Relaxed structures from a DFT study of OH on S's site in free-standing monolayer 1T-ZrS2

They can include metastable forms and reference structures, such as a clean host or a free molecule. Learned potentials proposed many of the starting structures, and made any amorphous part.

A slab (HOS71Zr36, charge +2, net moment 1 μB), relaxed in r2SCAN+rVV10:
109
Lattice="22.0701 0 0 -11.035 19.1132 0 0 0 19" pbc="T T F"
S 1.868 1.045 7.842
S 20.203 1.045 7.843
S 0.001 4.28 7.841
S 5.551 1.083 8.004
S 16.52 1.083 8.005
S 3.721 4.271 7.954
S 18.351 4.272 7.955
S -1.873 7.452 8.005
S 1.874 7.452 8.004
S 11.036 16.942 7.956
S -7.357 16.951 8.005
S 7.358 16.951 8.005
S 9.205 1.078 8.073
S 12.867 1.078 8.074
S 7.367 4.261 8.081
S 11.036 4.263 8.108
S 14.706 4.261 8.082
S 5.534 7.434 8.081
S 9.204 7.437 8.127
S 12.869 7.437 8.128
S 16.538 7.434 8.082
S -3.695 10.618 8.074
S 0.001 10.625 8.051
S 3.696 10.618 8.073
S 7.37 10.611 8.107
S 11.036 10.611 8.127
S 14.701 10.611 8.108
S -5.526 13.789 8.073
S -1.842 13.802 8.07
S 1.844 13.802 8.07
S 5.527 13.79 8.073
S 9.204 13.791 8.081
S 12.868 13.791 8.081
S -3.672 16.987 8.05
S 0.001 16.995 8.069
S 3.674 16.987 8.051
Zr 1.87 3.204 9.215
Zr 20.199 3.205 9.217
Zr 11.037 19.079 9.217
Zr 3.68 0 9.354
Zr 18.393 0.001 9.354
Zr 0.002 6.373 9.352
Zr 11.037 0.001 9.514
Zr 5.526 3.178 9.483
Zr 9.198 3.187 9.533
Zr 12.871 3.186 9.534
Zr 16.542 3.18 9.484
Zr -3.677 6.383 9.485
Zr 3.679 6.383 9.484
Zr 7.356 6.37 9.546
Zr 14.715 6.371 9.548
Zr -5.519 9.559 9.533
Zr -1.835 9.56 9.484
Zr 1.837 9.561 9.483
Zr 5.521 9.559 9.533
Zr -7.355 12.74 9.533
Zr -3.678 12.742 9.515
Zr 0.001 12.744 9.505
Zr 3.679 12.743 9.515
Zr 7.357 12.74 9.532
Zr 11.035 12.744 9.546
Zr -9.186 15.923 9.484
Zr -5.512 15.929 9.483
Zr -1.837 15.927 9.504
Zr 1.838 15.927 9.505
Zr 5.514 15.93 9.483
Zr 9.186 15.925 9.485
Zr -3.676 19.109 9.483
Zr 3.679 19.108 9.483
Zr 11.036 6.373 9.575
Zr 9.197 9.556 9.574
Zr 12.874 9.557 9.575
O 0.002 2.124 10.189
S 3.557 2.134 10.798
S 18.514 2.134 10.798
S -1.785 5.199 10.798
S 1.786 5.199 10.797
S -9.264 18.153 10.799
S 9.265 18.152 10.798
S 7.319 2.117 10.939
S 14.752 2.117 10.94
S 5.476 5.285 10.936
S 16.595 5.285 10.938
S 0.001 8.432 10.879
S -3.653 8.466 10.94
S 3.654 8.466 10.939
S -1.835 11.665 10.941
S 1.836 11.665 10.941
S -7.368 14.902 10.939
S -3.689 14.878 10.941
S 0 14.867 10.946
S 3.69 14.877 10.941
S 7.37 14.902 10.939
S 11.036 14.915 10.937
S -5.571 18.083 10.879
S -1.854 18.056 10.94
S 1.855 18.056 10.941
S 5.572 18.083 10.88
S 11.036 2.118 10.969
S 9.182 5.297 10.991
S 12.888 5.297 10.992
S 7.34 8.489 10.991
S 11.035 8.496 11.015
S 14.732 8.49 10.992
S -5.512 11.684 10.968
S 5.513 11.684 10.968
S 9.193 11.699 10.991
S 12.879 11.699 10.991
H 0.003 2.123 11.159

A slab (HOS71Zr36, charge +1), relaxed in r2SCAN+rVV10:
109
Lattice="22.0701 0 0 -11.035 19.1132 0 0 0 19" pbc="T T F"
S 1.867 1.042 7.844
S 20.204 1.044 7.846
S 0.001 4.276 7.84
S 3.72 4.268 7.95
S 5.546 1.081 8.004
S 16.524 1.081 8.004
S 18.351 4.269 7.95
S -1.873 7.446 7.994
S 1.873 7.446 7.993
S 0 10.623 8.031
S 11.036 16.944 7.959
S -7.361 16.954 8.005
S -3.676 16.988 8.041
S 3.677 16.988 8.041
S 7.362 16.954 8.005
S 9.202 1.076 8.065
S 12.868 1.076 8.065
S 7.362 4.257 8.074
S 11.036 4.26 8.096
S 14.709 4.257 8.074
S 5.531 7.429 8.069
S 9.202 7.435 8.112
S 12.869 7.435 8.113
S 16.539 7.429 8.07
S -3.695 10.617 8.056
S 3.696 10.617 8.055
S 7.37 10.612 8.091
S 11.036 10.614 8.113
S 14.7 10.613 8.092
S -5.529 13.793 8.061
S -1.844 13.803 8.051
S 1.844 13.803 8.051
S 5.53 13.793 8.061
S 9.205 13.796 8.076
S 12.866 13.796 8.076
S 0 16.995 8.056
Zr 1.871 3.205 9.211
Zr 20.193 3.205 9.215
Zr 11.037 19.079 9.222
Zr 0.003 6.373 9.345
Zr 3.682 -0.001 9.359
Zr 18.389 -0.001 9.356
Zr 11.036 -0.001 9.502
Zr 5.528 3.177 9.483
Zr 9.199 3.186 9.521
Zr 12.87 3.186 9.523
Zr 16.539 3.18 9.484
Zr -3.677 6.385 9.479
Zr 3.681 6.385 9.478
Zr 7.358 6.371 9.534
Zr 14.713 6.373 9.535
Zr -5.52 9.559 9.513
Zr -1.835 9.56 9.464
Zr 1.835 9.561 9.464
Zr 5.521 9.56 9.514
Zr -7.356 12.74 9.521
Zr -3.678 12.742 9.496
Zr 0 12.744 9.484
Zr 3.678 12.742 9.494
Zr 7.357 12.74 9.519
Zr 11.035 12.743 9.538
Zr -9.185 15.923 9.486
Zr -5.512 15.929 9.475
Zr -1.837 15.925 9.489
Zr 1.837 15.926 9.489
Zr 5.511 15.928 9.476
Zr 9.185 15.924 9.489
Zr -3.675 19.106 9.477
Zr 3.677 19.106 9.476
Zr 11.035 6.373 9.559
Zr 9.198 9.556 9.557
Zr 12.873 9.557 9.557
O 0.004 2.123 10.191
S 3.556 2.134 10.799
S 18.515 2.135 10.799
S -1.786 5.2 10.793
S 1.785 5.2 10.792
S -9.265 18.154 10.803
S 9.265 18.152 10.802
S 7.322 2.116 10.933
S 14.749 2.115 10.933
S 5.477 5.288 10.928
S 16.594 5.287 10.929
S 0.001 8.437 10.864
S -3.653 8.47 10.924
S 3.654 8.469 10.924
S -1.834 11.665 10.921
S 1.835 11.665 10.92
S -7.366 14.898 10.933
S -3.686 14.874 10.926
S 0.001 14.863 10.928
S 3.687 14.874 10.926
S 7.366 14.898 10.933
S 11.036 14.91 10.935
S -5.567 18.08 10.876
S -1.852 18.053 10.929
S 1.853 18.052 10.929
S 5.568 18.08 10.876
S 11.035 2.116 10.957
S 9.183 5.297 10.977
S 12.887 5.298 10.978
S 7.339 8.491 10.974
S 11.035 8.495 10.997
S 14.732 8.491 10.975
S -5.51 11.682 10.951
S 5.51 11.682 10.95
S 9.19 11.696 10.977
S 12.88 11.696 10.978
H 0.008 2.125 11.16

A slab (HOS71Zr36, charge +1), relaxed in r2SCAN+rVV10:
109
Lattice="22.0701 0 0 -11.035 19.1132 0 0 0 19" pbc="T T F"
S 20.183 0.997 7.41
S 1.986 1.071 7.38
S 0.015 4.338 7.412
S 16.454 1.105 7.517
S 18.415 4.234 7.53
S 9.197 13.706 7.534
S 7.358 16.984 7.511
S 11.015 17.037 7.5
S 5.564 1.079 7.591
S 12.856 1.077 7.643
S 3.682 4.25 7.552
S 7.368 4.256 7.643
S 14.7 4.258 7.619
S 5.536 7.431 7.625
S 12.867 7.427 7.645
S 16.547 7.431 7.605
S -1.851 7.464 7.559
S 1.868 7.462 7.572
S -3.678 10.626 7.619
S 0.003 10.629 7.619
S 3.69 10.616 7.625
S 7.362 10.599 7.641
S 11.035 10.597 7.637
S 14.712 10.613 7.625
S -5.51 13.804 7.609
S -1.838 13.81 7.63
S 1.837 13.806 7.619
S 5.522 13.781 7.599
S 12.87 13.79 7.581
S -7.331 16.988 7.556
S -3.666 17.002 7.628
S -0.004 17.005 7.638
S 3.658 17.005 7.601
S 9.203 1.078 7.65
S 11.033 4.252 7.667
S 9.201 7.427 7.663
Zr 18.272 0.068 8.807
Zr 0.142 0.191 8.762
Zr 9.203 15.804 8.816
Zr -1.73 3.135 8.882
Zr 1.769 3.185 8.913
Zr 0.003 6.38 8.937
Zr -9.206 15.953 8.941
Zr 3.732 0.008 8.978
Zr 5.502 3.199 9.039
Zr 16.567 3.231 9.008
Zr -3.651 6.354 8.983
Zr 3.674 6.361 9.013
Zr 3.67 12.741 9.049
Zr -7.347 12.751 9.041
Zr -5.515 15.924 9.039
Zr 5.51 15.924 8.987
Zr 7.371 0.008 9.078
Zr 11.026 0.008 9.089
Zr 14.672 0.004 9.075
Zr 9.191 3.193 9.108
Zr 12.874 3.195 9.099
Zr 7.355 6.368 9.096
Zr 11.036 6.371 9.11
Zr 14.721 6.379 9.065
Zr 5.51 9.541 9.077
Zr 9.198 9.546 9.099
Zr 12.885 9.548 9.075
Zr -5.505 9.554 9.054
Zr -1.837 9.558 9.054
Zr 1.838 9.559 9.056
Zr -3.676 12.741 9.065
Zr -0.004 12.741 9.066
Zr 7.334 12.709 9.073
Zr 11.064 12.714 9.06
Zr -1.841 15.928 9.071
Zr 1.834 15.923 9.053
O 0.03 2.131 9.534
S 18.49 2.097 10.339
S 9.243 18.119 10.277
S -9.277 18.151 10.339
S 3.579 2.135 10.402
S -1.791 5.21 10.371
S 1.794 5.239 10.398
S -7.405 14.907 10.445
S 7.414 14.916 10.403
S 11.006 14.923 10.388
S 5.583 18.08 10.401
S 7.321 2.132 10.511
S 11.041 2.126 10.537
S 14.765 2.134 10.485
S 5.479 5.3 10.493
S 9.189 5.313 10.545
S 12.899 5.315 10.53
S 16.601 5.296 10.466
S -3.664 8.455 10.468
S 0 8.453 10.456
S 3.665 8.467 10.49
S 7.348 8.495 10.53
S 11.047 8.504 10.535
S 14.731 8.493 10.508
S -5.525 11.685 10.492
S -1.84 11.674 10.502
S 1.846 11.68 10.498
S 5.516 11.689 10.508
S 9.204 11.702 10.504
S 12.881 11.699 10.5
S -3.695 14.873 10.498
S 0.008 14.869 10.505
S 3.712 14.884 10.472
S 1.852 18.048 10.515
S -5.553 18.064 10.474
S -1.845 18.052 10.522
H 9.201 18.085 11.62

A slab (HOS71Zr36, charge +1), relaxed in r2SCAN+rVV10:
109
Lattice="22.0701 0 0 -11.035 19.1132 0 0 0 19" pbc="T T F"
H 20.088 0.976 7.318
S 1.889 1.01 8.61
S -0.019 4.317 8.609
S 20.156 1.02 8.659
S 5.551 1.075 8.71
S 3.643 4.227 8.705
S -1.857 7.454 8.718
S 1.867 7.457 8.709
S -7.348 16.964 8.719
S 9.203 1.075 8.768
S 12.87 1.08 8.774
S 16.552 1.053 8.777
S 14.734 4.245 8.795
S 18.443 4.223 8.754
S 7.358 4.254 8.764
S 11.046 4.253 8.799
S 5.523 7.431 8.764
S 9.204 7.438 8.795
S 12.881 7.432 8.807
S 16.543 7.429 8.769
S -3.69 10.618 8.764
S 0.006 10.622 8.751
S 3.693 10.619 8.767
S 7.367 10.625 8.798
S 11.038 10.625 8.807
S 14.709 10.616 8.792
S -5.525 13.795 8.764
S -1.842 13.803 8.753
S 1.848 13.8 8.761
S 5.53 13.792 8.773
S 9.204 13.824 8.795
S 12.865 13.799 8.77
S -3.673 16.994 8.752
S 0 17 8.761
S 3.678 16.99 8.766
S 7.349 16.994 8.777
S 11.039 17.047 8.755
Zr 3.723 0.008 10.086
Zr 1.74 3.129 10.083
Zr 0.029 6.407 10.085
Zr 7.367 0.004 10.199
Zr 11.02 0.004 10.214
Zr 14.662 0.005 10.195
Zr 0.118 0.067 10.196
Zr 5.49 3.195 10.163
Zr 9.188 3.192 10.224
Zr 12.877 3.197 10.244
Zr 16.58 3.192 10.211
Zr -1.723 3.256 10.195
Zr 3.673 6.344 10.162
Zr -3.68 6.381 10.153
Zr 7.352 6.369 10.213
Zr 11.034 6.374 10.241
Zr 14.717 6.37 10.241
Zr 5.519 9.548 10.223
Zr -5.515 9.562 10.224
Zr -1.837 9.567 10.187
Zr 1.847 9.564 10.198
Zr 9.197 9.555 10.24
Zr 12.876 9.559 10.246
Zr -7.351 12.743 10.225
Zr -3.677 12.744 10.198
Zr -0.003 12.743 10.188
Zr 3.674 12.728 10.213
Zr 7.368 12.741 10.243
Zr 11.035 12.748 10.241
Zr -9.189 15.922 10.155
Zr -5.509 15.925 10.188
Zr -1.841 15.925 10.189
Zr 1.827 15.921 10.192
Zr 5.495 15.881 10.195
Zr 9.214 15.951 10.211
Zr 7.228 19.04 10.264
O -0.024 2.111 10.757
S 3.587 2.123 11.546
S 1.792 5.232 11.546
S 7.32 2.129 11.627
S 18.525 2.112 11.571
S -1.778 5.289 11.593
S 5.483 5.29 11.622
S 16.6 5.3 11.644
S -3.658 8.471 11.63
S 0.004 8.466 11.6
S 3.664 8.461 11.626
S -1.836 11.677 11.633
S 1.834 11.675 11.641
S -7.367 14.896 11.631
S -3.68 14.871 11.634
S -0.004 14.864 11.633
S 3.672 14.864 11.645
S 11.051 14.912 11.645
S -1.847 18.05 11.642
S 1.834 18.047 11.646
S -9.183 18.115 11.594
S -5.541 18.069 11.601
S 9.252 18.172 11.572
S 11.032 2.122 11.66
S 14.746 2.119 11.65
S 9.183 5.307 11.665
S 12.886 5.308 11.68
S 7.348 8.485 11.664
S 11.036 8.496 11.682
S 14.73 8.493 11.673
S -5.509 11.685 11.656
S 5.514 11.679 11.659
S 9.2 11.692 11.68
S 12.881 11.696 11.673
S 7.368 14.896 11.65
S 5.479 18.03 11.67

A slab (HOS71Zr36, net moment 1 μB), relaxed in r2SCAN+rVV10:
109
Lattice="22.0701 0 0 -11.035 19.1132 0 0 0 19" pbc="T T F"
S 1.873 1.044 7.846
S 20.198 1.044 7.845
S 0.001 4.286 7.848
S 3.718 4.271 7.947
S 18.353 4.271 7.944
S 11.036 16.944 7.944
S 5.549 1.081 8.008
S 16.522 1.08 8.006
S -1.869 7.452 8.008
S 1.871 7.451 8.009
S 0.001 10.623 8.048
S -7.355 16.955 8.008
S -3.674 16.988 8.047
S 3.674 16.987 8.045
S 7.356 16.955 8.006
S 9.203 1.076 8.073
S 12.867 1.076 8.072
S 7.364 4.261 8.08
S 11.035 4.26 8.095
S 14.707 4.261 8.078
S 5.532 7.433 8.08
S 9.201 7.436 8.119
S 12.87 7.436 8.118
S 16.539 7.433 8.078
S -3.692 10.618 8.074
S 3.694 10.618 8.074
S 7.367 10.612 8.095
S 11.035 10.613 8.119
S 14.703 10.613 8.094
S -5.524 13.792 8.073
S -1.842 13.802 8.07
S 1.843 13.802 8.07
S 5.526 13.791 8.072
S 9.204 13.792 8.077
S 12.867 13.793 8.077
S 0 16.994 8.069
Zr 1.873 3.206 9.219
Zr 20.195 3.206 9.218
Zr 11.036 19.074 9.217
Zr 3.68 0 9.367
Zr 18.391 0 9.364
Zr 0.001 6.372 9.367
Zr 11.036 0.001 9.512
Zr 5.528 3.178 9.486
Zr 9.199 3.188 9.53
Zr 12.871 3.187 9.529
Zr 16.54 3.18 9.483
Zr -3.677 6.384 9.485
Zr 3.679 6.384 9.487
Zr 7.356 6.371 9.544
Zr 14.714 6.372 9.541
Zr -5.52 9.559 9.528
Zr -1.836 9.559 9.487
Zr 1.837 9.559 9.486
Zr 5.522 9.559 9.53
Zr -7.356 12.739 9.529
Zr -3.678 12.742 9.514
Zr 0.001 12.744 9.507
Zr 3.679 12.742 9.514
Zr 7.357 12.739 9.529
Zr 11.035 12.743 9.541
Zr -9.184 15.922 9.482
Zr -5.513 15.929 9.486
Zr -1.837 15.927 9.506
Zr 1.838 15.927 9.505
Zr 5.514 15.929 9.484
Zr 9.186 15.922 9.483
Zr -3.676 19.11 9.486
Zr 3.678 19.11 9.484
Zr 11.035 6.373 9.565
Zr 9.198 9.556 9.565
Zr 12.873 9.556 9.565
O 0 2.123 10.187
S 3.556 2.134 10.805
S 18.515 2.134 10.803
S -1.788 5.197 10.804
S 1.788 5.198 10.806
S -9.267 18.152 10.803
S 9.267 18.152 10.802
S 7.32 2.119 10.949
S 14.752 2.119 10.947
S 5.479 5.287 10.939
S 16.592 5.286 10.936
S 0 8.435 10.887
S -3.655 8.465 10.948
S 3.656 8.465 10.949
S -1.836 11.666 10.943
S 1.837 11.667 10.943
S -7.371 14.901 10.947
S -3.689 14.876 10.943
S 3.69 14.876 10.942
S 7.372 14.902 10.946
S 11.035 14.912 10.935
S -5.57 18.082 10.886
S -1.852 18.056 10.943
S 1.854 18.056 10.941
S 5.57 18.082 10.884
S 11.036 2.117 10.966
S 9.184 5.298 10.988
S 12.888 5.298 10.986
S 7.341 8.49 10.987
S 11.036 8.495 11.013
S 14.73 8.489 10.986
S -5.512 11.684 10.966
S 5.513 11.684 10.966
S 9.193 11.698 10.986
S 12.878 11.698 10.986
S 0.001 14.867 10.952
H -0.002 2.121 11.155

A slab (HOS71Zr36, net moment 1 μB), relaxed in r2SCAN+rVV10:
109
Lattice="22.0701 0 0 -11.035 19.1132 0 0 0 19" pbc="T T F"
S 20.187 1.001 7.415
S 1.979 1.066 7.372
S 0.017 4.336 7.409
S 16.464 1.102 7.504
S 3.68 4.248 7.542
S 18.415 4.235 7.529
S 9.202 13.717 7.519
S 7.356 16.979 7.52
S 11.02 17.035 7.513
S 5.566 1.077 7.58
S 9.205 1.074 7.632
S 12.859 1.077 7.632
S 7.368 4.252 7.625
S 14.703 4.256 7.611
S 5.534 7.431 7.602
S 9.204 7.428 7.643
S 12.872 7.429 7.629
S 16.552 7.433 7.603
S -1.851 7.462 7.555
S 1.865 7.461 7.565
S -3.678 10.626 7.618
S 0.003 10.629 7.615
S 3.689 10.618 7.614
S 7.364 10.6 7.625
S 11.039 10.599 7.625
S 14.716 10.615 7.624
S -5.51 13.803 7.607
S -1.837 13.809 7.629
S 1.838 13.807 7.611
S 5.522 13.784 7.592
S 12.877 13.793 7.582
S -7.331 16.982 7.553
S -3.666 16.997 7.624
S -0.002 17.001 7.633
S 3.66 17.002 7.597
S 11.036 4.25 7.651
Zr 18.274 0.068 8.82
Zr 0.144 0.188 8.78
Zr 9.206 15.8 8.839
Zr -1.728 3.131 8.878
Zr 1.771 3.181 8.91
Zr 0.003 6.378 8.939
Zr 3.731 0.004 8.97
Zr 5.502 3.196 9.025
Zr 16.569 3.225 9.007
Zr -3.651 6.35 8.988
Zr 3.677 6.361 9.003
Zr 1.841 9.558 9.048
Zr 3.675 12.744 9.047
Zr -7.35 12.752 9.045
Zr -5.517 15.927 9.043
Zr 5.518 15.927 8.99
Zr -9.208 15.953 8.952
Zr 7.371 0.006 9.067
Zr 11.029 0.006 9.08
Zr 14.677 0.002 9.063
Zr 9.193 3.192 9.092
Zr 12.877 3.192 9.087
Zr 7.356 6.367 9.075
Zr 11.038 6.37 9.094
Zr 14.722 6.377 9.058
Zr 5.513 9.544 9.061
Zr 9.199 9.547 9.082
Zr 12.885 9.549 9.069
Zr -5.505 9.553 9.058
Zr -1.836 9.558 9.053
Zr -3.676 12.743 9.067
Zr 0.001 12.743 9.065
Zr 7.339 12.71 9.059
Zr 11.061 12.715 9.052
Zr -1.838 15.929 9.07
Zr 1.839 15.925 9.054
O 0.031 2.133 9.543
S 18.49 2.102 10.347
S 9.244 18.119 10.285
S -9.267 18.151 10.348
S 3.585 2.137 10.397
S -1.79 5.209 10.375
S 1.798 5.237 10.399
S 7.408 14.907 10.411
S 11.01 14.914 10.401
S 5.578 18.08 10.407
S 7.322 2.133 10.5
S 11.04 2.127 10.527
S 14.76 2.134 10.481
S 5.482 5.301 10.479
S 9.189 5.313 10.534
S 12.897 5.315 10.52
S 16.598 5.294 10.472
S -3.663 8.455 10.471
S 0.003 8.454 10.455
S 3.668 8.467 10.479
S 7.349 8.494 10.514
S 11.044 8.502 10.523
S 14.73 8.492 10.505
S -5.524 11.683 10.496
S -1.837 11.673 10.507
S 1.848 11.677 10.495
S 5.521 11.685 10.507
S 9.202 11.695 10.496
S 12.877 11.696 10.506
S -7.402 14.904 10.453
S -3.692 14.873 10.502
S 0.008 14.868 10.505
S 3.711 14.881 10.474
S -5.551 18.067 10.479
S -1.844 18.053 10.517
S 1.854 18.052 10.518
H 9.193 18.1 11.628

A slab (HOS71Zr36, net moment 1 μB), relaxed in r2SCAN+rVV10:
109
Lattice="22.0701 0 0 -11.035 19.1132 0 0 0 19" pbc="T T F"
H 20.114 0.997 7.316
S 1.895 1.012 8.611
S -0.016 4.321 8.612
S 20.158 1.021 8.658
S 5.55 1.072 8.713
S 3.647 4.23 8.707
S -1.853 7.456 8.728
S 1.864 7.457 8.714
S -7.344 16.966 8.726
S 11.044 17.047 8.75
S 9.204 1.074 8.774
S 12.87 1.075 8.767
S 16.542 1.056 8.764
S 14.733 4.245 8.79
S 18.445 4.227 8.751
S 7.359 4.253 8.765
S 11.045 4.252 8.796
S 5.523 7.432 8.765
S 9.205 7.439 8.789
S 12.882 7.434 8.803
S 16.549 7.431 8.767
S -3.687 10.619 8.776
S 0.005 10.623 8.765
S 3.692 10.62 8.775
S 7.365 10.625 8.796
S 11.04 10.626 8.803
S 14.712 10.618 8.797
S -5.521 13.796 8.775
S -1.84 13.804 8.765
S 1.846 13.8 8.773
S 5.525 13.794 8.768
S 9.203 13.824 8.789
S 12.87 13.803 8.765
S -3.672 16.992 8.763
S 0 16.998 8.772
S 3.672 16.986 8.768
S 7.346 16.984 8.764
Zr 3.721 0.007 10.101
Zr 1.74 3.129 10.081
Zr 0.026 6.405 10.103
Zr 7.37 0.003 10.205
Zr 11.028 0.003 10.222
Zr 14.673 0.002 10.2
Zr 0.117 0.068 10.188
Zr 5.491 3.192 10.167
Zr 9.191 3.19 10.224
Zr 12.882 3.191 10.239
Zr 16.585 3.187 10.208
Zr -1.723 3.253 10.19
Zr 3.671 6.346 10.167
Zr -3.679 6.378 10.163
Zr 7.353 6.37 10.213
Zr 11.038 6.373 10.237
Zr 14.722 6.367 10.237
Zr -5.513 9.561 10.233
Zr -1.837 9.564 10.203
Zr 1.847 9.567 10.207
Zr 5.519 9.551 10.225
Zr 9.198 9.559 10.237
Zr 12.877 9.56 10.245
Zr -7.351 12.745 10.232
Zr -3.674 12.745 10.215
Zr -0.001 12.744 10.207
Zr 3.677 12.734 10.223
Zr 7.366 12.748 10.239
Zr 11.034 12.753 10.237
Zr -9.191 15.925 10.161
Zr -5.51 15.927 10.201
Zr -1.838 15.927 10.207
Zr 1.831 15.924 10.208
Zr 5.498 15.892 10.2
Zr 9.212 15.957 10.207
Zr 7.229 19.04 10.237
O -0.014 2.115 10.76
S 3.588 2.128 11.554
S 7.323 2.132 11.633
S 18.513 2.113 11.565
S 1.798 5.229 11.555
S -1.779 5.279 11.612
S 5.487 5.292 11.629
S 16.598 5.3 11.648
S -3.658 8.471 11.642
S 0.004 8.467 11.615
S 3.668 8.462 11.634
S -7.368 14.896 11.64
S 11.05 14.911 11.647
S -9.192 18.119 11.61
S -5.54 18.07 11.613
S 9.247 18.163 11.564
S 11.034 2.126 11.664
S 14.746 2.123 11.652
S 9.186 5.309 11.665
S 12.887 5.308 11.682
S 7.351 8.487 11.665
S 11.037 8.497 11.68
S 14.727 8.492 11.675
S -5.512 11.684 11.672
S -1.836 11.676 11.651
S 1.838 11.674 11.662
S 5.519 11.679 11.664
S 9.201 11.693 11.682
S 12.878 11.695 11.675
S -3.681 14.872 11.65
S -0.002 14.865 11.651
S 3.674 14.866 11.656
S 7.372 14.896 11.651
S 1.837 18.048 11.655
S 5.49 18.036 11.684
S -1.846 18.054 11.66

A slab (HOS71Zr36, net moment 1 μB), relaxed in r2SCAN+rVV10:
109
Lattice="22.0701 0 0 -11.035 19.1132 0 0 0 19" pbc="T T F"
S 20.13 1.036 7.412
S 1.898 1.059 7.417
S -0.09 4.372 7.374
S 5.51 1.07 7.519
S 3.63 4.217 7.511
S 7.414 4.301 7.518
S 18.374 4.253 7.545
S -7.364 16.897 7.505
S 11.017 17.021 7.53
S 9.195 1.08 7.593
S 12.854 1.076 7.616
S 16.499 1.076 7.567
S 11.031 4.267 7.626
S 14.691 4.268 7.605
S 5.509 7.445 7.581
S 12.859 7.447 7.645
S 16.526 7.445 7.628
S -1.893 7.472 7.582
S 1.815 7.464 7.553
S 9.195 7.451 7.625
S -3.709 10.625 7.633
S -0.029 10.63 7.625
S 3.659 10.63 7.607
S 7.342 10.627 7.624
S 11.023 10.623 7.629
S -5.539 13.788 7.632
S -1.864 13.801 7.633
S 1.817 13.808 7.63
S 5.495 13.806 7.619
S 9.18 13.808 7.603
S 12.856 13.795 7.611
S -3.696 16.972 7.597
S -0.018 16.992 7.612
S 3.652 16.992 7.617
S 7.322 16.971 7.556
S 14.694 10.622 7.652
Zr 1.589 3.222 8.78
Zr 5.606 3.262 8.836
Zr -7.373 18.981 8.821
Zr 18.369 0.003 8.941
Zr -0.023 0.13 8.88
Zr 20.252 3.134 8.912
Zr 7.34 0.006 8.989
Zr 11.019 0.002 9.048
Zr 14.695 0.006 9.049
Zr 16.546 3.193 9.006
Zr -0.045 6.419 8.971
Zr 3.647 6.354 8.951
Zr 18.374 6.357 9.028
Zr 1.823 9.563 9.043
Zr 5.49 9.564 9.045
Zr 12.815 15.927 9.007
Zr 9.185 15.967 8.988
Zr 9.216 3.191 9.059
Zr 12.871 3.192 9.063
Zr 7.351 6.412 9.051
Zr 11.026 6.384 9.083
Zr 14.701 6.377 9.078
Zr -1.868 9.57 9.069
Zr 9.181 9.575 9.069
Zr 12.858 9.564 9.095
Zr 16.532 9.556 9.094
Zr -3.696 12.738 9.081
Zr -0.017 12.748 9.071
Zr 3.66 12.749 9.067
Zr 14.69 12.746 9.088
Zr 7.338 12.76 9.058
Zr 11.01 12.751 9.058
Zr -5.517 15.898 9.064
Zr -1.853 15.934 9.054
Zr 1.822 15.933 9.066
Zr 5.498 15.935 9.054
O -0.039 2.151 9.544
S 3.579 2.137 10.283
S 1.773 5.203 10.348
S -9.242 18.15 10.348
S 18.459 2.129 10.401
S 7.278 2.152 10.41
S -1.82 5.227 10.399
S 5.472 5.267 10.399
S -5.588 18.094 10.407
S 9.242 18.148 10.376
S 11.012 2.129 10.508
S 14.727 2.133 10.482
S 9.163 5.312 10.496
S 12.862 5.308 10.516
S 16.561 5.288 10.482
S 3.652 8.441 10.453
S -3.685 8.465 10.501
S -0.013 8.463 10.48
S 7.325 8.493 10.506
S 11.007 8.504 10.524
S 14.697 8.492 10.536
S -5.539 11.688 10.528
S -1.854 11.68 10.518
S 1.824 11.67 10.502
S 5.502 11.678 10.496
S 9.174 11.701 10.506
S 12.842 11.702 10.521
S -7.404 14.905 10.481
S -3.702 14.883 10.518
S -0.022 14.876 10.505
S 3.668 14.876 10.508
S 7.367 14.903 10.472
S 11.01 14.917 10.473
S -1.885 18.077 10.474
S 1.821 18.065 10.496
S 5.535 18.079 10.457
H 3.626 2.113 11.626
